Relaxed structures: MoSe2 on ZrSe2

In the stack, the two sheets are strained by up to about 3% to share a cell.

The stack (Mo4Se14Zr3), relaxed in r2SCAN+rVV10:
21
Lattice="6.5956 0 0 -3.2978 5.712 0 0 0 23.9461" pbc="T T F"
Se -1.1 1.904 7.004
Se 2.198 3.808 7.003
Se -1.099 5.711 7.003
Zr 0 0 8.568
Zr 3.297 1.904 8.566
Zr 0 3.808 8.568
Se 4.395 0.001 10.13
Se 1.102 1.903 10.127
Se 4.396 3.807 10.132
Se 0.307 2.075 13.628
Se 3.608 2.073 13.62
Se -1.336 4.933 13.622
Se 1.961 4.928 13.624
Mo 0.31 0.17 15.287
Mo 3.609 0.17 15.286
Mo -1.34 3.027 15.287
Mo 1.959 3.025 15.287
Se 0.31 2.074 16.949
Se 3.608 2.074 16.949
Se -1.339 4.93 16.949
Se 1.959 4.93 16.949
